Relaxed structures: MgAl2S4 on HfS3

In the stack, the two sheets are strained by up to about 3% to share a cell.

The stack (Al20Hf12Mg10S76), relaxed in r2SCAN+rVV10:
118
Lattice="6.3072 0 0 -0.0519 18.0098 0 0 0 32.288" pbc="T T F"
S 6.144 1.242 7.038
S 4.451 2.438 7.033
S 1.932 4.245 7.038
S 0.239 5.441 7.033
S 4.025 7.245 7.038
S 2.332 8.441 7.033
S 6.119 10.248 7.037
S 4.426 11.444 7.033
S 1.905 13.249 7.038
S 0.212 14.445 7.033
S 3.999 16.251 7.038
S 2.306 17.447 7.033
Hf 4.248 0.341 8.573
Hf 0.035 3.343 8.57
Hf 2.129 6.345 8.573
Hf 4.223 9.347 8.571
Hf 0.01 12.349 8.572
Hf 2.103 15.35 8.572
S 2.138 1.843 9.47
S 4.237 4.841 9.468
S 0.019 7.848 9.469
S 2.115 10.847 9.469
S 4.21 13.851 9.472
S -0.006 16.849 9.472
S 5.294 1.845 10.405
S 1.079 4.843 10.404
S 3.175 7.849 10.403
S 5.268 10.848 10.405
S 1.054 13.852 10.405
S 3.148 16.85 10.404
Hf 1.088 0.343 11.301
Hf 3.188 3.341 11.299
Hf 5.283 6.346 11.298
Hf 1.066 9.353 11.3
Hf 3.165 12.353 11.299
Hf 5.257 15.35 11.308
S 2.984 1.234 12.818
S 3.376 5.449 12.798
S 0.875 7.251 12.816
S 2.961 10.259 12.832
S 1.272 11.459 12.824
S 5.053 13.253 12.848
S 3.359 14.446 12.844
S 0.842 16.266 12.849
S 5.446 17.446 12.839
S 1.299 2.439 12.851
S 5.069 4.254 12.858
S 5.486 8.441 12.856
S 0.324 0.175 16.267
S 3.47 1.981 16.276
S 0.313 3.781 16.274
S 3.459 5.574 16.29
S 0.294 7.375 16.289
S 3.443 9.168 16.277
S 0.281 10.971 16.271
S 3.431 12.775 16.264
S 0.275 14.577 16.261
S 3.426 16.385 16.258
Al 2.417 0.171 17.247
Al 5.568 1.975 17.248
Al 2.38 10.973 17.249
Al 5.528 12.775 17.244
Al 2.371 14.581 17.244
Al 5.52 16.378 17.246
Al 2.402 3.773 17.257
Al 5.553 5.571 17.262
Al 2.392 7.373 17.259
Al 5.537 9.174 17.256
S 2.402 0.17 19.394
S 5.55 1.969 19.395
S 2.389 3.769 19.402
S 5.545 5.565 19.406
S 2.384 7.375 19.404
S 5.527 9.176 19.401
S 2.369 10.975 19.395
S 5.517 12.774 19.392
S 2.366 14.571 19.392
S 5.512 16.379 19.393
Mg 0.309 0.179 20.783
Mg 3.457 1.974 20.78
Mg 0.299 3.762 20.787
Mg 3.444 5.575 20.786
Mg 0.281 7.371 20.787
Mg 3.436 9.184 20.784
Mg 0.276 10.978 20.78
Mg 3.427 12.767 20.784
Mg 0.265 14.581 20.784
Mg 3.409 16.375 20.785
S 4.524 0.172 22.184
S 1.369 1.973 22.189
S 4.516 3.776 22.185
S 1.355 5.574 22.185
S 4.502 7.381 22.185
S 1.345 9.177 22.185
S 4.497 10.979 22.189
S 1.336 12.782 22.184
S 4.483 14.579 22.183
S 1.323 16.385 22.184
Al 4.516 0.171 24.334
Al 1.358 1.972 24.339
Al 4.506 3.773 24.335
Al 1.347 5.574 24.334
Al 4.496 7.374 24.335
Al 1.337 9.175 24.335
Al 4.486 10.977 24.339
Al 1.326 12.777 24.335
Al 4.475 14.579 24.334
Al 1.316 16.379 24.334
S 0.306 0.167 25.318
S 3.456 1.97 25.317
S 0.295 3.772 25.318
S 3.444 5.571 25.317
S 0.286 7.375 25.317
S 3.434 9.173 25.319
S 0.276 10.975 25.317
S 3.422 12.777 25.318
S 0.264 14.576 25.316
S 3.413 16.379 25.316
